Relaxed surfaces of BaSm2PdO5 (P4/mbm)

Miller indices refer to the conventional cell with roughly a = 6.7 Å, c = 5.9 Å. A slab's termination, or an adsorbate's site, needn't be the most stable one. Unless it was free, the lattice is the bulk crystal's, which may come from another functional.

A (101) slab with CO added as an adsorbate (4 Ba, 1 C, 21 O, 4 Pd and 8 Sm atoms), relaxed in r2SCAN with the first 21 atoms held:
38
Lattice="6.6655 0 0 0 8.8977 0 0 0 23.9486" pbc="T T F"
O 1.377 0.03 6.762
O 2.673 4.556 6.938
Sm 1.905 6.737 6.893
Pd 0.245 1.497 7.337
Ba 3.522 1.392 7.54
O 0.025 5.867 7.575
O 4.016 7.421 7.776
O 5.728 3.023 7.936
Sm 4.569 5.074 8.111
Sm 1.208 4.16 8.716
O 0.825 1.614 9.179
O 2.214 6.15 9.255
O 3.276 3.272 9.554
Pd 3.219 7.821 9.598
Ba 6.505 7.799 9.693
O 4.266 0.6 10.061
O 5.634 4.943 10.114
Sm 5.494 2.539 10.368
Sm 2.161 1.684 11.081
O 2.301 8.178 11.334
O 0.933 3.624 11.388
Ba 3.185 5.316 11.768
Pd 6.557 5.303 11.849
O 6.611 0.93 11.86
O 5.547 6.969 12.188
O 4.199 2.571 12.342
Sm 4.522 0.05 12.688
Sm 1.21 8.029 13.318
O 2.343 1.185 13.486
O 0.662 5.702 13.686
Ba 0.092 2.8 13.869
O 3.344 7.268 13.862
Pd 3.457 2.71 14.174
O 4.65 4.258 14.543
O 5.979 8.599 14.483
Sm 5.223 6.409 14.556
C 2.933 2.815 15.943
O 2.708 2.933 17.056

A (101) slab with CO added as an adsorbate (4 Ba, 1 C, 21 O, 4 Pd and 8 Sm atoms), relaxed in r2SCAN with the first 21 atoms held:
38
Lattice="6.6655 0 0 0 8.8977 0 0 0 23.9486" pbc="T T F"
O 1.377 0.03 6.762
O 2.673 4.556 6.938
Sm 1.905 6.737 6.893
Pd 0.245 1.497 7.337
Ba 3.522 1.392 7.54
O 0.025 5.867 7.575
O 4.016 7.421 7.776
O 5.728 3.023 7.936
Sm 4.569 5.074 8.111
Sm 1.208 4.16 8.716
O 0.825 1.614 9.179
O 2.214 6.15 9.255
O 3.276 3.272 9.554
Pd 3.219 7.821 9.598
Ba 6.505 7.799 9.693
O 4.266 0.6 10.061
O 5.634 4.943 10.114
Sm 5.494 2.539 10.368
Sm 2.161 1.684 11.081
O 2.301 8.178 11.334
O 0.933 3.624 11.388
O 6.567 0.772 11.725
Ba 3.27 5.356 11.7
Pd 6.613 5.224 11.869
O 4.222 2.329 12.363
O 5.651 6.91 12.389
Sm 4.482 0.019 12.551
Sm 1.14 8.236 13.316
O 1.914 1.445 13.477
O 0.969 5.503 13.703
Pd 2.87 3.25 13.793
O 3.263 7.479 13.954
Ba 6.245 2.49 14.15
O 4.328 4.577 14.144
O 5.897 8.74 14.463
C 1.505 4.573 14.553
Sm 5.043 6.543 14.663
O 1.095 4.607 15.714

A (101) slab with CO added as an adsorbate (4 Ba, 1 C, 21 O, 4 Pd and 8 Sm atoms), relaxed in r2SCAN with the first 21 atoms held:
38
Lattice="6.6655 0 0 0 8.8977 0 0 0 23.9486" pbc="T T F"
O 1.377 0.03 6.762
O 2.673 4.556 6.938
Sm 1.905 6.737 6.893
Pd 0.245 1.497 7.337
Ba 3.522 1.392 7.54
O 0.025 5.867 7.575
O 4.016 7.421 7.776
O 5.728 3.023 7.936
Sm 4.569 5.074 8.111
Sm 1.208 4.16 8.716
O 0.825 1.614 9.179
O 2.214 6.15 9.255
O 3.276 3.272 9.554
Pd 3.219 7.821 9.598
Ba 6.505 7.799 9.693
O 4.266 0.6 10.061
O 5.634 4.943 10.114
Sm 5.494 2.539 10.368
Sm 2.161 1.684 11.081
O 2.301 8.178 11.334
O 0.933 3.624 11.388
Ba 3.168 5.305 11.676
O 6.63 0.846 11.882
Pd 6.495 5.272 11.898
O 5.509 6.956 12.218
O 4.29 2.476 12.278
Sm 4.487 0.085 12.653
Sm 1.159 8.032 13.302
O 2.286 1.248 13.489
O 0.435 5.629 13.798
O 3.271 7.243 13.823
Ba 0.144 2.714 13.982
Pd 3.362 2.866 14.125
O 5.91 8.57 14.514
Sm 5.131 6.518 14.64
O 3.889 4.469 15.468
C 2.787 3.793 15.695
O 1.876 3.914 16.475

A (101) slab (4 Ba, 20 O, 4 Pd and 8 Sm atoms), relaxed in r2SCAN with the first 21 atoms held:
36
Lattice="6.6655 0 0 0 8.8977 0 0 0 23.9486" pbc="T T F"
O 1.377 0.03 6.762
O 2.673 4.556 6.938
Sm 1.905 6.737 6.893
Pd 0.245 1.497 7.337
Ba 3.522 1.392 7.54
O 0.025 5.867 7.575
O 4.016 7.421 7.776
O 5.728 3.023 7.936
Sm 4.569 5.074 8.111
Sm 1.208 4.16 8.716
O 0.825 1.614 9.179
O 2.214 6.15 9.255
O 3.276 3.272 9.554
Pd 3.219 7.821 9.598
Ba 6.505 7.799 9.693
O 4.266 0.6 10.061
O 5.634 4.943 10.114
Sm 5.494 2.539 10.368
Sm 2.161 1.684 11.081
O 2.301 8.178 11.334
O 0.933 3.624 11.388
Ba 3.173 5.322 11.756
O 6.608 0.949 11.894
Pd 6.551 5.299 11.851
O 5.542 6.968 12.193
O 4.158 2.611 12.269
Sm 4.54 0.062 12.732
Sm 1.236 8.047 13.337
O 2.394 1.198 13.51
O 0.681 5.7 13.674
Ba 0.187 2.829 13.909
O 3.358 7.253 13.872
Pd 3.577 2.725 14.111
O 6.004 8.563 14.51
Sm 5.238 6.383 14.555
O 4.708 4.193 14.687

A (101) slab (4 Ba, 20 O, 4 Pd and 8 Sm atoms), relaxed in HSE06+D4 with the first 21 atoms held:
36
Lattice="6.6655 0 0 0 8.8977 0 0 0 23.9486" pbc="T T F"
O 1.377 0.03 6.762
O 2.673 4.556 6.938
Sm 1.905 6.737 6.893
Pd 0.245 1.497 7.337
Ba 3.522 1.392 7.54
O 0.025 5.867 7.575
O 4.016 7.421 7.776
O 5.728 3.023 7.936
Sm 4.569 5.074 8.111
Sm 1.208 4.16 8.716
O 0.825 1.614 9.179
O 2.214 6.15 9.255
O 3.276 3.272 9.554
Pd 3.219 7.821 9.598
Ba 6.505 7.799 9.693
O 4.266 0.6 10.061
O 5.634 4.943 10.114
Sm 5.494 2.539 10.368
Sm 2.161 1.684 11.081
O 2.301 8.178 11.334
O 0.933 3.624 11.388
Ba 3.173 5.317 11.719
Pd 6.559 5.302 11.821
O 6.611 0.957 11.88
O 5.546 6.959 12.137
O 4.164 2.604 12.252
Sm 4.552 0.044 12.696
Sm 1.258 8.047 13.325
O 2.405 1.202 13.495
O 0.691 5.704 13.623
O 3.374 7.242 13.827
Ba 0.188 2.831 13.86
Pd 3.584 2.718 14.075
Sm 5.249 6.363 14.487
O 6.009 8.531 14.465
O 4.729 4.174 14.621

A (101) slab with CO added as an adsorbate (4 Ba, 1 C, 21 O, 4 Pd and 8 Sm atoms), relaxed in HSE06+D4 with the first 21 atoms held:
38
Lattice="6.6655 0 0 0 8.8977 0 0 0 23.9486" pbc="T T F"
O 1.377 0.03 6.762
O 2.673 4.556 6.938
Sm 1.905 6.737 6.893
Pd 0.245 1.497 7.337
Ba 3.522 1.392 7.54
O 0.025 5.867 7.575
O 4.016 7.421 7.776
O 5.728 3.023 7.936
Sm 4.569 5.074 8.111
Sm 1.208 4.16 8.716
O 0.825 1.614 9.179
O 2.214 6.15 9.255
O 3.276 3.272 9.554
Pd 3.219 7.821 9.598
Ba 6.505 7.799 9.693
O 4.266 0.6 10.061
O 5.634 4.943 10.114
Sm 5.494 2.539 10.368
Sm 2.161 1.684 11.081
O 2.301 8.178 11.334
O 0.933 3.624 11.388
Ba 3.167 5.303 11.646
O 6.633 0.849 11.862
Pd 6.496 5.272 11.872
O 5.51 6.945 12.164
O 4.298 2.456 12.261
Sm 4.501 0.069 12.613
Sm 1.182 8.036 13.287
O 2.279 1.248 13.466
O 0.444 5.638 13.745
O 3.287 7.237 13.78
Ba 0.159 2.697 13.927
Pd 3.364 2.853 14.085
O 5.917 8.552 14.467
Sm 5.147 6.51 14.581
O 3.921 4.441 15.383
C 2.813 3.799 15.639
O 1.93 3.944 16.437
